Relaxed structures: Pnma BaI2(101) on Ia-3 In2O3(110)

2 cells of BaI2(101) on 2 of In2O3(110), with [010] along [001]; the film is strained by +3.2% and −4.0% in the plane and +0.7% along its normal. The learned potential PET-MAD placed the film on the substrate, for up to three pairs of terminations. DFT then relaxed up to 6 Å on each side of the interface, with the rest of the substrate held and the rest of the film rigid, and the same atoms of each slab alone.

The interface (24 Ba, 48 I, 96 In and 144 O atoms), relaxed in r2SCAN+rVV10:
312
Lattice="5.8603 8.2877 0 -11.7205 8.2877 0 0 0 56" pbc="T T F"
O 0.902 1.306 7.063
O -8.47 7.02 7.055
O 0.32 7.02 7.055
O -2.028 9.594 7.063
O -5.127 4.838 7.233
O -6.302 9.345 7.163
O 2.488 9.345 7.163
O -8.057 13.126 7.233
In -3.992 3.086 7.279
O -1.945 3.384 7.309
In -7.1 5.518 7.329
In 1.691 5.518 7.329
In -6.922 11.373 7.279
O -4.875 11.672 7.309
In -1.245 1.299 7.363
O -3.79 7.516 7.353
O 5 7.516 7.353
In -4.175 9.586 7.363
In -10.474 7.495 7.501
In -1.684 7.495 7.501
O 0.865 4.147 8.644
O -2.065 12.435 8.644
In -7.508 8.443 8.68
In 1.282 8.443 8.68
O -8.117 10.607 8.8
O 0.674 10.607 8.8
O -2.239 5.867 8.931
In -4.367 6.233 8.919
O -5.169 14.155 8.931
In -7.297 14.521 8.919
In 1.469 2.082 8.978
In -1.461 10.369 8.978
O -6.5 6.598 9.075
O 2.29 6.598 9.075
In -1.246 4.022 9.227
In -4.176 12.309 9.227
O -9.587 8.3 9.33
O -0.797 8.3 9.33
O -0.659 1.901 9.361
O -3.589 10.189 9.361
In -7.112 5.042 10.564
O -4.901 4.952 10.639
In 1.678 5.042 10.564
O -3.775 7.529 10.624
O 5.016 7.529 10.624
O -6.718 9.045 10.619
O 2.072 9.045 10.619
O -7.832 13.239 10.639
In -1.663 6.976 10.789
In -7.524 11.123 10.827
In 1.266 11.123 10.827
In -4.593 15.264 10.789
O -2.512 3.258 10.891
O -0.416 5.165 10.94
O -5.442 11.546 10.891
O -3.346 13.452 10.94
O 1.969 2.919 10.954
O -0.962 11.207 10.954
In -4.609 9.459 11.05
In 4.182 9.459 11.05
O -6.818 6.181 12.317
O 1.973 6.181 12.317
In -4.592 6.355 12.336
In 4.199 6.355 12.336
O -9.481 8.175 12.253
O -0.69 8.175 12.253
O -0.429 2.224 12.513
O -3.359 10.512 12.513
In -1.465 4.144 12.577
O -2.501 6.064 12.64
In -7.325 8.288 12.577
In 1.465 8.288 12.577
In -4.395 12.431 12.577
O -5.431 14.351 12.64
In -10.059 10.221 12.817
In -1.269 10.221 12.817
O -7.833 10.394 12.836
O 0.957 10.394 12.836
O -5.17 8.401 12.9
O 3.62 8.401 12.9
In -10.059 7.113 14.13
In -1.269 7.113 14.13
O -2.501 3.129 14.208
O -4.903 5.387 14.211
O -5.431 11.416 14.208
O -7.833 13.675 14.211
O -0.429 5.049 14.271
O -3.36 13.336 14.271
In -1.269 1.314 14.371
In -7.129 5.458 14.371
In 1.662 5.458 14.371
In -4.199 9.601 14.371
O 1.973 3.35 14.471
O -7.937 7.533 14.531
O 0.853 7.533 14.531
O -10.867 9.045 14.535
O -2.077 9.045 14.535
O -0.957 11.638 14.471
In -4.592 3.247 14.612
In -7.522 11.534 14.612
O -5.007 8.286 15.842
O 3.783 8.286 15.842
In -1.662 4.283 15.925
O -2.24 6.439 15.906
In -4.592 12.57 15.925
O -5.17 14.727 15.906
O -8.1 10.023 16.102
O 0.69 10.023 16.102
In 1.465 2.072 16.166
O -0.69 2.408 16.229
In -4.395 6.216 16.166
In 4.395 6.216 16.166
In -1.465 10.36 16.166
O -3.62 10.696 16.229
O -6.551 5.992 16.425
O 2.24 5.992 16.425
In -7.129 8.149 16.406
In 1.662 8.149 16.406
O -3.783 4.146 16.489
O -6.714 12.434 16.489
In -1.269 0.897 17.719
In -4.199 9.185 17.719
O 2.077 3.387 17.796
O -0.853 4.899 17.8
O -0.853 11.675 17.796
O -3.783 13.186 17.8
O -10.763 9.082 17.86
O -1.973 9.082 17.86
In -1.662 6.974 17.96
In -7.522 11.118 17.96
In 1.269 11.118 17.96
In -4.592 15.261 17.96
O -3.887 7.044 18.12
O 4.903 7.044 18.12
O -8.361 7.383 18.06
O 0.429 7.383 18.06
O -6.29 9.303 18.123
O 2.501 9.303 18.123
In -7.522 5.319 18.2
In 1.269 5.319 18.2
O -3.62 4.031 19.431
O -6.551 12.319 19.431
O -0.957 2.037 19.495
In 1.269 2.211 19.514
O -3.887 10.325 19.495
In -1.662 10.498 19.514
O -6.29 6.368 19.69
O 2.501 6.368 19.69
In -1.465 4.144 19.754
In -7.325 8.288 19.754
In 1.465 8.288 19.754
O -8.361 10.208 19.818
O 0.429 10.208 19.818
In -4.395 12.431 19.754
In -4.199 6.077 19.995
O -1.973 6.25 20.014
In -7.129 14.364 19.995
O -4.903 14.538 20.014
O 0.69 4.257 20.077
O -2.24 12.545 20.077
In -4.199 2.969 21.308
In -7.129 11.257 21.308
O -8.361 7.272 21.385
O 0.429 7.272 21.385
O -6.29 9.192 21.449
O 2.501 9.192 21.449
O -10.763 9.531 21.389
O -1.973 9.531 21.389
In -1.269 1.314 21.548
In -7.129 5.458 21.548
In 1.662 5.458 21.548
In -4.199 9.601 21.548
O -3.887 7.494 21.648
O 4.903 7.494 21.648
O -2.077 3.389 21.708
O -5.007 4.901 21.712
O -5.007 11.677 21.708
O -7.937 13.189 21.712
In -10.452 7.391 21.789
In -1.662 7.391 21.789
O 0.844 4.151 23.012
O -2.086 12.42 23
In -7.531 8.437 23.098
In 1.268 8.425 23.064
O -8.104 10.582 23.083
O 0.676 10.575 23.061
In 1.46 2.068 23.324
O -2.238 5.881 23.276
In -4.395 6.228 23.303
In -1.471 10.357 23.333
O -5.174 14.162 23.295
In -7.312 14.508 23.35
O -6.551 6.561 23.366
O 2.257 6.561 23.375
O -0.706 1.863 23.621
In -1.26 4.012 23.568
O -3.614 10.138 23.643
In -4.213 12.271 23.581
O -9.663 8.279 23.673
O -0.848 8.291 23.702
In -1.292 13.34 24.843
O -4.929 4.887 24.913
In 1.708 5.048 24.87
O -3.803 7.546 24.922
O -6.653 9.054 24.926
O 2.11 9.064 24.892
O 4.991 7.558 25.017
O -7.821 13.203 25.008
In 1.306 11.105 25.11
O 1.952 2.916 25.247
In -1.724 7.01 25.173
In -7.529 11.092 25.185
In -4.598 15.235 25.198
O -2.462 3.253 25.301
O -0.391 5.272 25.252
O -0.922 11.204 25.268
O -5.417 11.46 25.284
O -3.359 13.405 25.271
In -1.633 1.196 25.477
In -4.552 9.46 25.499
In -4.744 6.286 26.524
O -6.841 6.208 26.57
O 2.013 6.207 26.609
O -9.456 8.098 26.617
In 4.146 6.402 26.677
In 1.354 8.173 26.687
In -1.303 4.258 26.821
In -7.312 8.248 26.807
O -0.845 8.213 26.766
O -0.392 2.31 26.887
O -2.684 5.911 26.871
In -4.396 12.442 26.855
O -5.516 14.166 26.862
In -10.055 10.05 26.981
O -3.277 10.664 27.038
In -1.159 10.305 27.111
O -7.937 10.274 27.169
O 1.025 10.307 27.169
O -5.106 8.286 27.266
O 3.452 8.441 27.316
Ba -2.884 7.702 28.798
Ba 2.875 10.209 29.085
I -7.116 12.781 29.096
I -0.69 4.846 29.499
I -4.92 5.095 29.498
I 0.863 1.278 29.81
I -0.899 10.079 29.994
I -5.473 9.206 30.845
I -2.962 13.46 30.824
I 2.287 7.365 30.951
Ba -5.943 15.074 31.344
Ba -8.354 10.984 31.553
Ba -5.906 6.31 32.821
I -2.171 6.903 32.817
Ba -2.981 10.582 32.932
I 1.07 11.009 33.067
I -9.118 8.479 33.659
I -6.203 12.683 33.735
I 1.345 4.329 33.766
I 4.442 8.529 34.003
Ba -1.834 3.542 34.668
Ba 1.096 7.686 34.668
I -5.351 9.126 35.024
I -2.421 13.27 35.024
I -4.46 5.397 36.015
I -1.529 9.541 36.015
Ba -7.981 10.981 36.371
Ba -5.05 15.125 36.371
I 0.417 1.944 36.994
I 3.347 6.087 36.994
I -0.76 5.889 37.614
I 2.17 10.033 37.614
I -7.837 7.779 37.994
I -4.907 11.923 37.994
Ba -3.845 8.07 38.093
Ba -0.915 12.214 38.093
Ba -1.176 3.068 39.834
Ba 1.754 7.212 39.834
I -8.906 11.646 39.932
I -5.975 15.789 39.932
I -4.263 5.25 40.316
I -1.332 9.394 40.316
I -5.437 9.193 40.932
I -2.507 13.336 40.932
Ba -8.762 8.441 41.556
Ba -5.832 12.585 41.556
I -0.559 5.738 41.912
I 2.371 9.882 41.912
I 0.333 2.009 42.902
I 3.263 6.152 42.902
Ba -3.188 7.593 43.259
Ba -0.258 11.737 43.259
I -6.438 6.789 44.026
I -3.508 10.932 44.026
I -7.652 10.761 44.347
I -4.722 14.905 44.347
I -2.84 4.245 44.78
I 0.09 8.389 44.78
Ba 1.063 4.599 45.087
Ba 3.994 8.743 45.087
Ba -8.346 8.143 46.766
Ba -5.416 12.287 46.766
I -3.935 8.125 47.01
I -1.005 12.269 47.01
I 0.553 1.851 47.079
I 3.483 5.995 47.079
Ba -3.688 4.84 47.912
Ba -0.758 8.984 47.912
I -0.473 5.678 48.459
I 2.457 9.822 48.459
I -6.961 10.274 48.943
I -4.031 14.417 48.943

The strained slab of Pnma BaI2(101) alone (24 Ba and 48 I atoms), relaxed in r2SCAN+rVV10:
72
Lattice="5.8603 8.2877 0 -11.7205 8.2877 0 0 0 35.84" pbc="T T F"
I -1.988 3.652 7.121
I -6.785 13.262 8.792
I -1.407 9.454 9.434
Ba -1.222 5.993 9.482
Ba 1.917 10.438 9.481
I -4.573 5.482 9.73
I -0.49 2.594 10.749
I -5.75 9.418 10.681
I -2.82 13.552 10.681
I 1.987 7.057 10.752
Ba -8.475 11.524 11.105
Ba -5.707 15.427 11.109
Ba -3.054 10.612 12.555
Ba -6.082 6.539 12.658
I -2.015 6.762 12.816
I 0.932 10.93 12.815
I -9.136 8.704 13.257
I -6.184 12.83 13.381
I 1.442 4.358 13.814
I 4.35 8.47 13.813
Ba -1.851 3.557 14.459
Ba 1.079 7.701 14.459
I -5.368 9.141 14.816
I -2.438 13.285 14.816
I -4.477 5.412 15.806
I -1.546 9.555 15.806
Ba -7.997 10.996 16.163
Ba -5.067 15.14 16.163
I 0.4 1.958 16.785
I 3.33 6.102 16.785
I -0.777 5.903 17.405
I 2.153 10.047 17.405
I -7.854 7.794 17.785
I -4.924 11.938 17.785
Ba -3.862 8.084 17.884
Ba -0.932 12.228 17.884
Ba -1.193 3.082 19.626
Ba 1.737 7.226 19.626
I -8.922 11.66 19.723
I -5.992 15.804 19.723
I -4.28 5.265 20.107
I -1.349 9.409 20.107
I -5.454 9.207 20.723
I -2.524 13.351 20.723
Ba -8.779 8.456 21.347
Ba -5.849 12.6 21.347
I -0.576 5.752 21.703
I 2.354 9.896 21.703
I 0.316 2.023 22.693
I 3.246 6.167 22.693
Ba -3.205 7.607 23.05
Ba -0.275 11.751 23.05
I -6.455 6.803 23.817
I -3.525 10.947 23.817
I -7.669 10.775 24.138
I -4.739 14.919 24.138
I -2.857 4.259 24.571
I 0.073 8.403 24.571
Ba 1.046 4.614 24.878
Ba 3.977 8.757 24.878
Ba -8.363 8.157 26.557
Ba -5.433 12.301 26.557
I -3.952 8.139 26.801
I -1.022 12.283 26.801
I 0.536 1.866 26.87
I 3.466 6.01 26.87
Ba -3.705 4.854 27.703
Ba -0.775 8.998 27.703
I -0.49 5.692 28.25
I 2.44 9.836 28.25
I -6.978 10.288 28.734
I -4.048 14.432 28.734

The interface (24 Ba, 48 I, 96 In and 144 O atoms), relaxed in r2SCAN+rVV10:
312
Lattice="5.8603 8.2877 0 -11.7205 8.2877 0 0 0 56" pbc="T T F"
O -0.819 2.082 7.045
O -3.553 4.043 6.987
O -3.749 10.369 7.045
O -6.483 12.331 6.987
O -6.125 6.654 7.216
O 2.666 6.654 7.216
O -8.45 10.033 7.217
O 0.341 10.033 7.217
In 1.256 2.319 7.285
In -1.674 10.606 7.285
In -1.455 4.167 7.407
In -7.332 8.286 7.399
In 1.458 8.286 7.399
In -4.385 12.454 7.407
O 0.714 4.318 7.499
O -2.014 6.248 7.519
O -2.216 12.606 7.499
O -4.945 14.536 7.519
In -4.141 6.015 7.576
In -7.071 14.303 7.576
In -7.147 11.259 8.728
In 1.644 11.259 8.728
O -8.372 7.234 8.914
O 0.418 7.234 8.914
In -7.124 5.467 8.989
In 1.667 5.467 8.989
O -6.305 9.247 8.972
O 2.485 9.247 8.972
O -10.742 9.484 9.009
O -1.951 9.484 9.009
In -1.257 1.316 9.063
In -4.188 9.604 9.063
O -5.062 4.884 9.218
O -3.89 7.501 9.212
O 4.901 7.501 9.212
O -7.992 13.172 9.218
O -2.092 3.355 9.294
In -1.678 7.342 9.309
O -5.022 11.643 9.294
In -4.608 15.63 9.309
O 0.862 4.142 10.508
O -2.068 12.43 10.508
In -7.53 8.429 10.645
In 1.261 8.429 10.645
O -8.1 10.582 10.568
O 0.691 10.582 10.568
O -2.258 5.861 10.812
O -5.188 14.149 10.812
In -4.413 6.213 10.872
In 4.378 6.213 10.872
O -6.556 6.554 10.908
O 2.234 6.554 10.908
In -10.249 10.348 10.906
In -1.459 10.348 10.906
O -0.678 1.843 11.14
In -1.255 3.996 11.122
O -3.608 10.131 11.14
In -4.185 12.284 11.122
O -9.623 8.263 11.193
O -0.832 8.263 11.193
In -7.129 5.041 12.413
In 1.662 5.041 12.413
O -3.783 7.531 12.491
O 5.007 7.531 12.491
O -6.713 9.043 12.494
O 2.077 9.043 12.494
O -4.903 4.938 12.554
O -7.833 13.225 12.554
In -1.662 6.974 12.654
In -7.522 11.118 12.654
In 1.269 11.118 12.654
In -4.592 15.261 12.654
O 1.973 2.9 12.814
O -2.501 3.239 12.754
O -0.429 5.159 12.818
O -0.957 11.188 12.814
O -5.431 11.527 12.754
O -3.36 13.447 12.818
In -1.662 1.175 12.895
In -4.592 9.463 12.895
O -9.481 8.175 14.125
O -0.69 8.175 14.125
O -6.818 6.181 14.189
O 1.973 6.181 14.189
In -4.592 6.355 14.208
In 4.199 6.355 14.208
O -0.429 2.224 14.385
In -1.465 4.144 14.448
In -7.325 8.288 14.448
In 1.465 8.288 14.448
O -3.359 10.512 14.385
In -4.395 12.431 14.448
O -2.501 6.064 14.512
O -5.431 14.351 14.512
In -10.059 10.221 14.689
In -1.269 10.221 14.689
O -7.833 10.394 14.708
O 0.957 10.394 14.708
O -5.17 8.401 14.772
O 3.62 8.401 14.772
In -10.059 7.113 16.002
In -1.269 7.113 16.002
O -2.501 3.129 16.079
O -0.429 5.049 16.143
O -4.903 5.387 16.083
O -5.431 11.416 16.079
O -3.36 13.336 16.143
O -7.833 13.675 16.083
In -1.269 1.314 16.243
In -7.129 5.458 16.243
In 1.662 5.458 16.243
In -4.199 9.601 16.243
O 1.973 3.35 16.343
O -0.957 11.638 16.343
O -7.937 7.533 16.402
O 0.853 7.533 16.402
O -10.867 9.045 16.406
O -2.077 9.045 16.406
In -4.592 3.247 16.483
In -7.522 11.534 16.483
O -5.007 8.286 17.714
O 3.783 8.286 17.714
In -1.662 4.283 17.796
O -2.24 6.439 17.777
In -4.592 12.57 17.796
O -5.17 14.727 17.777
In 1.465 2.072 18.037
In -4.395 6.216 18.037
In 4.395 6.216 18.037
O -8.1 10.023 17.973
O 0.69 10.023 17.973
In -1.465 10.36 18.037
O -0.69 2.408 18.101
O -3.62 10.696 18.101
O -6.551 5.992 18.297
O 2.24 5.992 18.297
In -7.129 8.149 18.278
In 1.662 8.149 18.278
O -3.783 4.146 18.36
O -6.714 12.434 18.36
In -1.269 0.897 19.591
In -4.199 9.185 19.591
O 2.077 3.387 19.668
O -0.853 4.899 19.672
O -10.763 9.082 19.732
O -1.973 9.082 19.732
O -0.853 11.675 19.668
O -3.783 13.186 19.672
In -1.662 6.974 19.831
In -7.522 11.118 19.831
In 1.269 11.118 19.831
In -4.592 15.261 19.831
O -8.361 7.383 19.931
O 0.429 7.383 19.931
O -3.887 7.044 19.991
O 4.903 7.044 19.991
O -6.29 9.303 19.995
O 2.501 9.303 19.995
In -7.522 5.319 20.072
In 1.269 5.319 20.072
O -3.62 4.031 21.302
O -6.551 12.319 21.302
O -0.957 2.037 21.366
In 1.269 2.211 21.385
O -3.887 10.325 21.366
In -1.662 10.498 21.385
In -1.465 4.144 21.626
O -6.29 6.368 21.562
O 2.501 6.368 21.562
In -7.325 8.288 21.626
In 1.465 8.288 21.626
In -4.395 12.431 21.626
O -8.361 10.208 21.689
O 0.429 10.208 21.689
O 0.69 4.257 21.949
In -4.199 6.077 21.866
O -1.973 6.25 21.885
O -2.24 12.545 21.949
In -7.129 14.364 21.866
O -4.903 14.538 21.885
In -4.176 2.978 23.158
In -7.119 11.257 23.161
O -8.362 7.256 23.265
O 0.41 7.296 23.267
O -6.27 9.166 23.3
O 2.497 9.209 23.322
O -10.76 9.517 23.257
O -1.967 9.521 23.257
In -1.264 1.325 23.399
In -7.118 5.453 23.407
In 1.659 5.457 23.415
In -4.197 9.597 23.393
O 4.886 7.504 23.504
O -7.953 13.185 23.532
O -2.068 3.413 23.585
O -4.993 4.91 23.607
In -1.669 7.399 23.64
O -3.882 7.486 23.564
O -4.982 11.649 23.575
In -4.607 15.688 23.631
O 0.831 4.107 24.847
O -8.145 10.49 24.822
O 0.641 10.592 24.885
O -2.088 12.414 24.897
In -7.546 8.405 24.966
In 1.28 8.43 24.988
O -5.205 14.129 25.034
O -2.265 5.894 25.157
In 4.358 6.211 25.207
In -10.267 10.325 25.249
In -1.466 10.368 25.214
In -4.391 6.216 25.277
O -6.521 6.555 25.271
O 2.212 6.571 25.252
O -0.694 1.836 25.431
In -1.246 4.009 25.511
O -3.568 10.078 25.455
In -4.239 12.286 25.491
O -9.657 8.254 25.579
O -0.832 8.334 25.591
O -7.885 13.104 26.632
In 1.728 4.914 26.687
In -1.314 13.344 26.694
O 5.044 7.537 26.804
In -7.554 11.077 26.838
In 1.284 11.164 26.844
In -4.715 15.174 26.843
In -1.545 6.935 26.903
O -6.806 8.998 26.86
O 1.966 9.105 26.897
O -5.46 11.403 26.947
O -2.53 3.209 26.994
O -5.031 4.986 26.988
In -4.786 9.399 27.007
In 4.023 9.399 27.026
O -0.316 5.299 27.114
O -3.646 7.532 27.058
O -9.681 11.096 27.148
O -3.348 13.64 27.08
O -0.914 11.173 27.248
Ba -4.27 6.205 29.171
I -0.193 1.238 29.344
I 2.562 5.86 29.378
Ba -1.472 10.878 29.622
I -7.517 6.065 29.805
I -1.078 7.389 29.91
I -4.638 9.717 29.923
I -3.937 2.96 30.455
I -8.499 10.126 30.99
I -5.483 14.109 30.987
Ba 0.451 4.012 31.138
Ba 3.511 8.069 31.537
Ba -8.868 7.228 32.93
Ba -5.999 11.35 32.968
I -4.979 7.391 33.053
I -2.096 11.618 33.078
I -0.236 1.288 33.712
I 2.601 5.315 33.671
I -1.573 5.147 33.773
I 1.335 9.226 33.952
Ba -4.818 4.306 34.737
Ba -1.888 8.45 34.737
I -8.335 9.89 35.093
I -5.405 14.034 35.093
I -7.444 6.161 36.083
I -4.514 10.305 36.083
Ba 0.755 3.458 36.44
Ba 3.686 7.601 36.44
I -2.568 2.707 37.062
I 0.362 6.851 37.062
I -3.745 6.653 37.682
I -0.815 10.796 37.682
I -10.822 8.543 38.062
I -7.892 12.687 38.062
Ba -6.83 8.834 38.162
Ba -3.9 12.977 38.162
Ba -4.16 3.832 39.903
Ba -1.23 7.976 39.903
I -0.17 4.122 40
I 2.76 8.266 40
I -7.247 6.014 40.384
I -4.317 10.158 40.384
I -8.422 9.956 41
I -5.492 14.1 41
Ba -0.026 0.918 41.624
Ba 2.904 5.061 41.624
I -3.543 6.502 41.98
I -0.613 10.646 41.98
I -2.652 2.772 42.971
I 0.278 6.916 42.971
Ba -6.173 8.357 43.327
Ba -3.243 12.501 43.327
I -9.422 7.553 44.094
I -6.492 11.696 44.094
I 1.084 3.237 44.415
I 4.014 7.381 44.415
I -5.825 5.009 44.849
I -2.894 9.152 44.849
Ba -1.921 5.363 45.156
Ba 1.009 9.507 45.156
Ba 0.389 0.619 46.834
Ba 3.32 4.763 46.834
I -2.432 2.615 47.148
I 0.498 6.759 47.148
I -6.92 8.889 47.078
I -3.989 13.033 47.078
Ba -6.673 5.604 47.98
Ba -3.743 9.748 47.98
I -3.458 6.442 48.528
I -0.527 10.586 48.528
I 1.775 2.75 49.011
I 4.705 6.894 49.011

The interface (24 Ba, 48 I, 96 In and 144 O atoms), relaxed in r2SCAN+rVV10:
312
Lattice="5.8603 8.2877 0 -11.7205 8.2877 0 0 0 56" pbc="T T F"
O 0.902 1.306 6.606
O -8.47 7.02 6.598
O 0.32 7.02 6.598
O -2.028 9.594 6.606
O -6.302 9.345 6.707
O 2.488 9.345 6.707
In -3.992 3.086 6.823
O -5.127 4.838 6.777
In -6.922 11.373 6.823
O -8.057 13.126 6.777
In -1.245 1.299 6.907
O -1.945 3.384 6.853
In -7.1 5.518 6.872
In 1.691 5.518 6.872
O -3.79 7.516 6.896
O 5 7.516 6.896
In -4.175 9.586 6.907
O -4.875 11.672 6.853
In -10.474 7.495 7.044
In -1.684 7.495 7.044
O 0.865 4.147 8.187
In -7.508 8.443 8.223
In 1.282 8.443 8.223
O -2.065 12.435 8.187
O -8.117 10.607 8.343
O 0.674 10.607 8.343
In 1.469 2.082 8.521
O -2.239 5.867 8.475
In -4.367 6.233 8.463
In -1.461 10.369 8.521
O -5.169 14.155 8.475
In -7.297 14.521 8.463
O -6.5 6.598 8.618
O 2.29 6.598 8.618
In -1.246 4.022 8.771
In -4.176 12.309 8.771
O -0.659 1.901 8.904
O -9.587 8.3 8.874
O -0.797 8.3 8.874
O -3.589 10.189 8.904
In -7.112 5.042 10.108
In 1.678 5.042 10.108
O -4.901 4.952 10.182
O -3.775 7.529 10.167
O 5.016 7.529 10.167
O -6.718 9.045 10.163
O 2.072 9.045 10.163
O -7.832 13.239 10.182
In -1.663 6.976 10.333
In -4.593 15.264 10.333
O -2.512 3.258 10.435
In -7.524 11.123 10.37
In 1.266 11.123 10.37
O -5.442 11.546 10.435
O 1.969 2.919 10.497
O -0.416 5.165 10.484
O -0.962 11.207 10.497
O -3.346 13.452 10.484
In -4.609 9.459 10.594
In 4.182 9.459 10.594
O -9.481 8.175 11.797
O -0.69 8.175 11.797
O -6.818 6.181 11.861
O 1.973 6.181 11.861
In -4.592 6.355 11.88
In 4.199 6.355 11.88
O -0.429 2.224 12.057
In -1.465 4.144 12.12
In -7.325 8.288 12.12
In 1.465 8.288 12.12
O -3.359 10.512 12.057
In -4.395 12.431 12.12
O -2.501 6.064 12.184
O -5.431 14.351 12.184
O -5.17 8.401 12.444
O 3.62 8.401 12.444
In -10.059 10.221 12.361
In -1.269 10.221 12.361
O -7.833 10.394 12.38
O 0.957 10.394 12.38
In -10.059 7.113 13.674
In -1.269 7.113 13.674
O -2.501 3.129 13.751
O -0.429 5.049 13.815
O -4.903 5.387 13.755
O -5.431 11.416 13.751
O -3.36 13.336 13.815
O -7.833 13.675 13.755
In -1.269 1.314 13.915
In -7.129 5.458 13.915
In 1.662 5.458 13.915
In -4.199 9.601 13.915
O 1.973 3.35 14.014
O -0.957 11.638 14.014
O -7.937 7.533 14.074
O 0.853 7.533 14.074
O -10.867 9.045 14.078
O -2.077 9.045 14.078
In -4.592 3.247 14.155
In -7.522 11.534 14.155
O -2.24 6.439 15.449
O -5.007 8.286 15.386
O 3.783 8.286 15.386
O -5.17 14.727 15.449
In -1.662 4.283 15.468
In -4.592 12.57 15.468
O -8.1 10.023 15.645
O 0.69 10.023 15.645
In 1.465 2.072 15.709
In -4.395 6.216 15.709
In 4.395 6.216 15.709
In -1.465 10.36 15.709
O -0.69 2.408 15.773
O -3.62 10.696 15.773
In -7.129 8.149 15.95
In 1.662 8.149 15.95
O -3.783 4.146 16.032
O -6.551 5.992 15.969
O 2.24 5.992 15.969
O -6.714 12.434 16.032
In -1.269 0.897 17.263
O 2.077 3.387 17.34
O -0.853 4.899 17.344
In -4.199 9.185 17.263
O -0.853 11.675 17.34
O -3.783 13.186 17.344
O -10.763 9.082 17.404
O -1.973 9.082 17.404
In -1.662 6.974 17.503
In -7.522 11.118 17.503
In 1.269 11.118 17.503
In -4.592 15.261 17.503
O -8.361 7.383 17.603
O 0.429 7.383 17.603
In -7.522 5.319 17.744
In 1.269 5.319 17.744
O -3.887 7.044 17.663
O 4.903 7.044 17.663
O -6.29 9.303 17.667
O 2.501 9.303 17.667
O -0.957 2.037 19.038
O -3.62 4.031 18.974
O -3.887 10.325 19.038
O -6.551 12.319 18.974
In 1.269 2.211 19.057
In -1.662 10.498 19.057
O -6.29 6.368 19.234
O 2.501 6.368 19.234
In -1.465 4.144 19.298
In -7.325 8.288 19.298
In 1.465 8.288 19.298
In -4.395 12.431 19.298
O -8.361 10.208 19.361
O 0.429 10.208 19.361
In -4.199 6.077 19.538
In -7.129 14.364 19.538
O 0.69 4.257 19.621
O -1.973 6.25 19.557
O -2.24 12.545 19.621
O -4.903 14.538 19.557
In -4.199 2.969 20.851
O -8.361 7.272 20.928
O 0.429 7.272 20.928
O -10.763 9.531 20.932
O -1.973 9.531 20.932
In -7.129 11.257 20.851
O -6.29 9.192 20.992
O 2.501 9.192 20.992
In -1.269 1.314 21.092
In -7.129 5.458 21.092
In 1.662 5.458 21.092
In -4.199 9.601 21.092
O -3.887 7.494 21.192
O 4.903 7.494 21.192
O -2.077 3.389 21.252
O -5.007 4.901 21.256
In -10.452 7.391 21.333
In -1.662 7.391 21.333
O -5.007 11.677 21.252
O -7.937 13.189 21.256
O -2.085 12.434 22.549
O 0.84 4.14 22.552
In -7.521 8.43 22.604
In 1.249 8.434 22.648
O -8.111 10.584 22.61
O 0.685 10.585 22.633
In 4.394 6.228 22.842
O -5.173 14.167 22.824
In 1.464 2.075 22.879
O -2.255 5.867 22.853
In -4.385 6.224 22.897
O -6.527 6.567 22.914
O 2.24 6.562 22.914
In -1.473 10.347 22.872
In -1.279 3.984 23.117
In -4.184 12.302 23.114
O -0.679 1.849 23.186
O -9.637 8.294 23.238
O -0.887 8.267 23.187
O -3.64 10.145 23.187
In -7.077 5.056 24.4
In 1.642 5.066 24.394
O -6.651 9.084 24.415
O 4.978 7.546 24.466
O 2.121 9.054 24.485
O -7.847 13.179 24.458
O -4.883 4.923 24.559
O -3.784 7.544 24.615
In -7.459 11.12 24.648
In -1.688 6.931 24.743
In 1.26 11.106 24.712
In -4.659 15.309 24.711
O 2.006 2.937 24.811
O -2.468 3.163 24.819
O -0.435 5.133 24.825
O -1.016 11.218 24.791
O -3.314 13.578 24.774
O -5.345 11.545 24.903
In -1.642 1.16 25.018
In -4.536 9.492 25.055
O -0.662 8.176 26.011
O -6.766 6.236 26.119
O 1.953 6.223 26.125
In 4.045 6.29 26.073
In -7.44 8.196 26.194
In -4.645 6.393 26.266
O -9.626 8.246 26.267
In -1.431 4.124 26.386
In 1.467 8.281 26.396
In -4.181 12.601 26.383
O -5.622 14.221 26.419
O -2.623 5.783 26.525
O -0.314 2.363 26.634
In -1.244 10.093 26.553
O -3.307 10.593 26.598
In -9.909 10.326 26.661
O -7.745 10.338 26.686
O 0.871 10.38 26.698
O 3.674 8.309 26.81
O -5.354 8.473 26.851
Ba -5.872 16.107 28.305
Ba -5.794 10.24 28.576
I -3.256 13.544 28.819
I -0.286 8.451 29.104
I -7.683 13.359 29.143
I -5.01 5.851 29.335
I -9.444 9.882 29.558
I 3.456 9.223 30.625
I 0.22 4.844 30.672
I -3.266 10.341 30.953
Ba 0.346 11.117 31.025
Ba -2.407 6.971 31.271
Ba 3.001 6.208 32.543
I -4.934 14.991 32.573
Ba 0.125 2.061 32.723
I -7.633 10.742 32.791
I -3.161 4.237 33.345
I -0.118 8.515 33.433
I -1.386 12.548 33.639
I -4.367 8.165 33.842
Ba -7.585 7.496 34.442
Ba -4.655 11.64 34.442
I 0.619 4.793 34.798
I 3.549 8.937 34.798
I -10.211 9.351 35.789
I -7.281 13.495 35.789
Ba -2.011 6.648 36.145
Ba 0.919 10.792 36.145
I -5.334 5.898 36.767
I -2.404 10.041 36.767
I -6.512 9.843 37.388
I -3.581 13.987 37.388
I -1.868 3.446 37.767
I 1.062 7.589 37.767
Ba 2.124 3.736 37.867
Ba 5.054 7.88 37.867
Ba -6.927 7.022 39.608
Ba -3.997 11.166 39.608
I -2.936 7.312 39.705
I -0.006 11.456 39.705
I -10.014 9.205 40.09
I -7.084 13.348 40.09
I 0.532 4.859 40.706
I 3.462 9.003 40.706
Ba -2.793 4.108 41.329
Ba 0.137 8.252 41.329
I -6.31 9.692 41.686
I -3.38 13.836 41.686
I -5.419 5.963 42.676
I -2.489 10.106 42.676
Ba -8.94 11.547 43.033
Ba -6.01 15.691 43.033
I -0.53 2.499 43.568
I 2.401 6.643 43.568
I -1.655 6.4 44.314
I 1.275 10.544 44.314
I -8.742 8.306 44.692
I -5.812 12.449 44.692
Ba -4.782 8.618 44.945
Ba -1.852 12.762 44.945
Ba -2.087 3.591 46.418
I 1.74 4.004 46.384
Ba 0.843 7.735 46.418
I 4.67 8.148 46.384
I -5 5.664 46.889
I -2.07 9.808 46.889
Ba -9.915 9.135 47.868
Ba -6.985 13.279 47.868
I -6.536 9.853 48.043
I -3.606 13.997 48.043
I -0.719 2.65 49.377
I 2.211 6.794 49.377
